Relaxed surfaces of NdCrBeB3 (Cmmm)

Miller indices refer to the conventional cell with roughly a = 7.8 Å, b = 9.6 Å, c = 3.6 Å. A slab's termination, or an adsorbate's site, needn't be the most stable one. Unless it was free, the lattice is the bulk crystal's, which may come from another functional.

A (110) slab (48 B, 16 Be, 16 Cr and 16 Nd atoms, net moment 3.5 μB), relaxed in r2SCAN with the first 36 atoms held:
96
Lattice="7.2206 0 0 -0.1178 12.4377 0 0 0 27.74" pbc="T T F"
Nd 6.219 0.572 11.874
Nd 0.774 3.681 11.874
Nd 2.55 6.791 11.874
Nd 4.325 9.9 11.874
Be 1.835 1.014 12.212
Be 3.611 4.123 12.212
Be 5.387 7.232 12.212
Be -0.058 10.342 12.212
B 3.511 0.057 12.327
B 5.287 3.166 12.327
B 7.063 6.275 12.327
B 1.618 9.385 12.327
B 6.155 2.67 13.87
B 0.71 5.78 13.87
B 2.486 8.889 13.87
B 4.261 11.999 13.87
Be 0.61 1.713 13.985
Be 2.386 4.823 13.985
Be 4.162 7.932 13.985
Be 5.937 11.042 13.985
Nd 3.447 2.155 14.323
Nd 5.223 5.264 14.323
Nd 6.999 8.374 14.323
Nd 1.554 11.483 14.323
Cr 6.109 0.635 15.191
Cr 0.664 3.744 15.191
Cr 2.44 6.854 15.191
Cr 4.216 9.963 15.191
B 5.716 2.921 15.589
B 0.272 6.03 15.589
B 2.047 9.14 15.589
B 3.823 12.249 15.589
B 1.084 1.443 15.84
B 2.86 4.552 15.84
B 4.635 7.662 15.84
B 6.411 10.771 15.84
Be 4.592 11.728 7.748
Be 2.948 8.71 7.758
B 3.18 0.258 7.983
B 1.356 9.555 8.002
Be 5.876 2.782 8.148
Be 0.482 5.939 8.14
Nd 5.827 9.091 8.209
Nd 0.292 12.175 8.197
Nd 2.065 2.88 8.29
Nd 4.031 5.982 8.273
Cr 4.748 1.138 9.113
Cr 1.359 7.73 9.129
Cr 2.983 10.684 9.082
Cr 6.725 4.401 9.302
B 4.498 3.546 9.451
B 6.357 6.735 9.462
B 2.622 0.518 9.552
B 0.805 9.9 9.555
B 7.033 2.126 9.692
B 1.655 5.279 9.668
B 3.471 8.369 9.673
B 5.174 11.445 9.677
B 1.283 1.286 10.343
B 3.151 4.389 10.276
B 4.964 7.506 10.298
B 6.659 10.632 10.351
B 5.678 2.855 10.59
B 0.336 6.071 10.591
B 2.095 9.178 10.644
B 3.792 12.211 10.645
Cr 3.539 2.086 11.007
Cr 5.354 5.191 10.986
Cr 7.135 8.313 11.013
Cr 1.645 11.425 11.016
B 2.569 0.592 16.515
B 4.338 3.697 16.511
B 6.112 6.826 16.512
B 0.674 9.931 16.526
B 6.989 2.199 16.659
B 1.531 5.299 16.654
B 3.269 8.38 16.657
B 5.106 11.585 16.659
Cr 4.781 1.422 17.103
Cr 1.083 7.606 17.097
Cr 2.842 10.743 17.098
Cr 6.588 4.486 17.193
Nd 1.982 3.009 17.992
Nd 3.761 6.063 17.999
Nd 5.429 9.254 18.036
Nd 0.157 12.311 18.029
B 6.45 2.53 18.206
B 0.976 5.602 18.205
B 2.716 8.601 18.255
B 4.64 11.946 18.26
Be 3.145 0.378 18.388
Be 4.877 3.382 18.405
Be 6.676 6.538 18.382
Be 1.137 9.522 18.403
B 2.879 9.825 19.235
B 3.676 11.166 19.228

A (110) slab (24 B, 8 Be, 8 Cr and 8 Nd atoms), relaxed in r2SCAN:
48
Lattice="7.1615 0 0 -3.5807 6.2702 0 0 0 26.1968" pbc="T T F"
Be -1.79 4.447 7.8
Be 1.79 4.447 7.8
B 1.79 2.681 8.027
B 5.371 2.681 8.027
Nd 0 0.541 8.239
Nd 3.581 0.541 8.239
Cr 0 3.562 8.996
Cr 3.581 3.562 8.996
B 1.79 2.041 9.567
B 5.371 2.041 9.567
B -1.79 5.102 9.687
B 1.79 5.102 9.687
B 1.79 0.505 10.367
B 5.371 0.505 10.367
B -1.79 3.53 10.604
B 1.79 3.53 10.604
Cr 0 2.062 11.024
Cr 3.581 2.062 11.024
Nd 0 5.116 11.853
Nd 3.581 5.116 11.853
Be 1.79 1.082 12.226
Be 5.371 1.082 12.226
B 1.79 3.023 12.328
B 5.371 3.023 12.328
B -1.79 4.018 13.869
B 1.79 4.018 13.869
Be -1.79 5.96 13.97
Be 1.79 5.96 13.97
Nd 0 1.926 14.344
Nd 3.581 1.926 14.344
Cr 0 4.98 15.173
Cr 3.581 4.98 15.173
B -1.79 3.511 15.592
B 1.79 3.511 15.592
B 1.79 0.267 15.83
B 5.371 0.267 15.83
B 1.79 1.939 16.51
B 5.371 1.939 16.51
B -1.79 5 16.63
B 1.79 5 16.63
Cr 0 3.479 17.201
Cr 3.581 3.479 17.201
Nd 0 0.231 17.958
Nd 3.581 0.231 17.958
B -1.79 4.36 18.17
B 1.79 4.36 18.17
Be 1.79 2.594 18.396
Be 5.371 2.594 18.396

A (001) slab (36 B, 12 Be, 12 Cr and 12 Nd atoms), relaxed in r2SCAN with the first 24 atoms held:
72
Lattice="7.8084 0 0 0 9.8129 0 0 0 24.4718" pbc="T T F"
Be 2.771 0 11.341
Be 5.037 0 11.341
B 0 0.906 11.341
B 1.659 1.582 11.341
B 6.149 1.582 11.341
B 2.245 3.325 11.341
B 5.564 3.325 11.341
B 3.904 4 11.341
Be 1.133 4.906 11.341
Be 6.675 4.906 11.341
B 3.904 5.813 11.341
B 2.245 6.488 11.341
B 5.564 6.488 11.341
B 1.659 8.231 11.341
B 6.149 8.231 11.341
B 0 8.906 11.341
Cr 1.229 0 13.131
Cr 6.579 0 13.131
Nd 3.904 1.967 13.131
Nd 0 2.939 13.131
Cr 2.675 4.906 13.131
Cr 5.133 4.906 13.131
Nd 0 6.873 13.131
Nd 3.904 7.846 13.131
Be 1.692 0 7.271
Be 6.116 0 7.271
Be 2.212 4.906 7.271
Be 5.596 4.906 7.271
B 0 0.92 7.793
B 1.554 1.739 7.805
B 6.254 1.739 7.805
B 2.35 3.167 7.805
B 5.458 3.167 7.805
B 3.904 3.986 7.793
B 3.904 5.827 7.793
B 2.35 6.646 7.805
B 5.458 6.646 7.805
B 1.554 8.074 7.805
B 6.254 8.074 7.805
B 0 8.893 7.793
Nd 3.904 1.835 9.458
Nd 0 3.071 9.458
Nd 0 6.742 9.458
Nd 3.904 7.978 9.458
Cr 1.215 0 9.651
Cr 6.594 0 9.652
Cr 2.689 4.906 9.651
Cr 5.119 4.906 9.652
Be 2.826 0 14.889
Be 4.982 0 14.889
B 0 0.929 14.884
B 1.672 1.605 14.913
B 6.136 1.605 14.913
B 2.232 3.302 14.913
B 5.576 3.302 14.913
B 3.904 3.978 14.884
Be 1.078 4.906 14.889
Be 6.73 4.906 14.889
B 3.904 5.835 14.884
B 2.232 6.511 14.913
B 5.576 6.511 14.913
B 1.672 8.208 14.913
B 6.136 8.208 14.913
B 0 8.884 14.884
Cr 1.263 0 16.541
Cr 6.545 0 16.541
Cr 2.641 4.906 16.541
Cr 5.167 4.906 16.541
Nd 3.904 2.002 16.772
Nd 0 2.905 16.772
Nd 0 6.908 16.772
Nd 3.904 7.811 16.772

A (131) slab (60 B, 20 Be, 20 Cr and 20 Nd atoms), relaxed in r2SCAN:
120
Lattice="7.2206 0 0 2.3281 16.4691 0 0 0 25.8053" pbc="T T F"
Nd 2.884 7.608 7.946
Nd 7.659 15.842 7.946
B 0.335 0.987 8.022
B 6.242 2.03 8.026
B 2.675 4.605 8.007
Be 7.061 7.164 7.991
B 5.109 9.222 8.022
B 3.796 10.264 8.026
B 7.449 12.84 8.007
Be 4.614 15.398 7.991
Cr 1.054 3.08 8.112
Cr 5.828 11.314 8.112
Nd 5.478 4.664 8.396
Nd 3.032 12.898 8.396
Be 1.101 5.418 8.468
Be 5.876 13.653 8.468
B 4.644 2.091 8.742
B 2.198 10.325 8.742
Cr 2.407 1.133 8.807
B 3.264 3.219 8.752
B 5.489 7.754 8.833
Cr 7.182 9.368 8.807
B 8.039 11.453 8.752
B 3.042 15.989 8.833
B 2.059 2.966 10.128
B 0.67 4.171 10.052
B 4.604 6.824 10.104
B 6.834 11.2 10.128
B 5.445 12.405 10.052
B 2.158 15.058 10.104
Be 4.216 0.891 10.234
Cr 2.855 5.148 10.227
Be 1.77 9.125 10.234
Cr 7.63 13.382 10.227
Nd 7 1.489 10.524
Nd 4.554 9.724 10.524
Nd 7.316 6.838 10.814
Nd 4.87 15.073 10.814
Cr 4.187 3.181 10.923
Be 2.927 7.389 10.886
Cr 1.741 11.415 10.923
Be 7.702 15.623 10.886
B 2.514 1.504 11.082
B 6.386 4.232 11.08
B 5.034 5.375 11.052
B 7.289 9.739 11.082
B 3.939 12.467 11.08
B 2.588 13.609 11.052
B 3.816 5.029 12.368
B 2.465 6.202 12.365
B 8.59 13.264 12.368
B 7.239 14.437 12.365
B 1.649 0.681 12.48
Be 5.904 3.056 12.535
B 6.423 8.916 12.48
Be 3.457 11.291 12.535
Cr 4.663 7.203 12.551
Cr 2.216 15.438 12.551
Nd 1.536 3.597 12.68
Nd 6.31 11.832 12.68
Nd 4.344 0.675 13.126
Nd 1.898 8.91 13.126
Be 7.197 1.216 13.27
B 4.231 3.592 13.325
Cr 5.992 5.304 13.255
Be 4.75 9.451 13.27
B 1.785 11.826 13.325
Cr 3.545 13.538 13.255
B 0.968 6.305 13.44
B 6.838 7.478 13.437
B 5.743 14.54 13.44
B 4.392 15.713 13.437
B 6.715 0.041 14.726
B 3.366 2.769 14.723
B 4.269 8.275 14.726
B 8.14 11.003 14.723
B 5.62 7.133 14.754
B 3.174 15.367 14.754
Cr 1.692 1.092 14.883
Be 7.727 5.119 14.919
Cr 6.467 9.327 14.883
Be 5.281 13.353 14.919
Nd 3.338 5.669 14.991
Nd 8.112 13.904 14.991
Nd 6.1 2.784 15.282
Nd 3.654 11.018 15.282
Be 1.664 3.382 15.571
Cr 7.799 7.36 15.578
Be 6.438 11.617 15.571
Cr 5.353 15.594 15.578
B 3.82 1.307 15.677
B 6.05 5.684 15.701
B 1.374 9.542 15.677
B 3.604 13.918 15.701
B 5.209 0.102 15.753
B 2.763 8.337 15.753
Cr 3.472 3.14 16.998
B 5.166 4.753 16.973
Cr 8.247 11.374 16.998
B 2.719 12.988 16.973
B 2.616 1.054 17.054
B 1.236 2.182 17.063
B 7.39 9.288 17.054
B 6.01 10.417 17.063
Be 2.332 7.089 17.337
Be 7.106 15.324 17.337
Nd 5.176 7.844 17.409
Nd 2.73 16.078 17.409
Cr 4.826 1.193 17.694
Cr 2.379 9.428 17.694
B 6.859 2.243 17.779
B 5.545 3.286 17.783
Be 3.594 5.344 17.814
B 7.98 7.902 17.799
B 4.412 10.478 17.779
B 3.099 11.52 17.783
Be 8.368 13.578 17.815
B 5.533 16.137 17.799
Nd 7.77 4.9 17.859
Nd 5.324 13.134 17.859

A (221) slab (60 B, 20 Be, 20 Cr and 20 Nd atoms), relaxed in r2SCAN with the first 44 atoms held:
120
Lattice="10.5951 0 0 -4.8406 11.1422 0 0 0 27.1395" pbc="T T F"
Be 6.587 4.012 12.163
Be -1.131 9.583 12.163
B 5.767 2.263 12.251
B -1.95 7.834 12.251
Cr 4.24 4.144 12.407
B 2.124 5.173 12.408
Cr -3.478 9.715 12.407
B 5.001 10.744 12.408
Nd 8.632 2.018 12.607
B 0.901 2.451 12.599
Nd 0.914 7.589 12.607
B 3.778 8.022 12.599
B 0.47 0.728 13.076
Nd 3.334 1.161 13.068
B 3.347 6.299 13.076
Nd 6.212 6.732 13.068
B 2.124 3.577 13.267
Cr 0.008 4.606 13.268
B 5.001 9.148 13.267
Cr 2.885 10.177 13.268
B 6.199 0.916 13.425
B -1.519 6.487 13.425
Be 8.257 4.738 13.512
Be 0.539 10.309 13.512
Be 4.166 5.262 14.487
Be -3.551 10.833 14.487
B 3.347 3.513 14.575
B 6.224 9.084 14.575
B 7.422 0.852 14.732
Cr 1.82 5.394 14.731
B -0.296 6.423 14.732
Cr 4.697 10.965 14.731
Nd 6.212 3.268 14.931
B -1.519 3.701 14.923
Nd -1.506 8.839 14.931
B 1.358 9.272 14.923
B 8.645 1.978 15.4
Nd 0.914 2.411 15.392
B 0.927 7.549 15.4
Nd 3.791 7.982 15.392
Cr 5.306 0.285 15.592
B -0.296 4.827 15.591
Cr -2.412 5.856 15.592
B 2.581 10.398 15.591
Nd 5.849 5.169 7.952
Nd -1.869 10.74 7.952
B 5.814 0.164 8.135
B 7.203 2.898 8.12
B -1.904 5.735 8.135
B -0.514 8.469 8.12
B 8.301 4.104 8.215
B 0.583 9.676 8.215
Nd 0.719 4.483 8.331
Nd 3.597 10.055 8.33
B 7.051 1.262 8.704
Cr 4.906 2.135 8.674
B -0.667 6.833 8.704
Cr -2.811 7.706 8.674
Be 2.576 2.317 8.811
Be 5.454 7.888 8.811
B 3.414 3.979 8.861
B 6.292 9.55 8.861
Be 8.798 2.466 9.09
Be 1.08 8.037 9.091
B 8.136 0.997 10.071
B 4.592 3.955 10.097
B 0.418 6.568 10.071
B -3.126 9.526 10.097
B 3.335 1.202 10.241
Cr 6.597 2.91 10.24
B 6.212 6.773 10.241
Cr -1.121 8.481 10.24
Nd 0.496 0.798 10.283
Nd 3.373 6.369 10.282
B 5.797 5.067 10.737
B -1.921 10.638 10.737
Nd -1.943 5.442 10.778
Nd 0.934 11.013 10.777
Cr 2.464 3.346 10.907
Cr 5.341 8.917 10.907
B 4.55 2.323 10.957
B -3.168 7.894 10.957
Be 0.189 3.512 11.147
B 0.905 5.266 11.096
Be 3.066 9.083 11.147
B 3.782 10.837 11.096
B 3.804 2.15 15.72
B 6.681 7.721 15.72
Be 2.932 0.38 15.847
Be 5.81 5.951 15.847
B 0.958 4.748 16.808
B 3.835 10.319 16.808
Be 9.509 0.921 16.921
Be 1.791 6.492 16.921
Cr 7.166 1.048 16.961
B 5.084 2.109 16.969
Cr -0.552 6.619 16.961
B -2.634 7.68 16.969
Nd 3.72 4.474 17.314
B 6.699 4.932 17.255
Nd -3.998 10.045 17.314
B -1.019 10.503 17.255
B 6.243 3.278 17.549
B -1.474 8.849 17.549
B 5.108 0.461 17.865
Cr 3.034 1.559 17.86
B 1.205 3.467 17.934
Nd 8.954 3.549 17.858
B -2.61 6.032 17.865
Cr 5.911 7.13 17.86
B 4.082 9.038 17.934
Nd 1.236 9.12 17.858
Be 0.626 1.771 18.187
Be 3.504 7.342 18.187
Be 0.61 5.34 18.577
Be 3.488 10.912 18.577
B 6.575 0.361 18.794
B -1.143 5.932 18.794
Cr 5.475 2.148 19.173
Cr -2.243 7.72 19.173
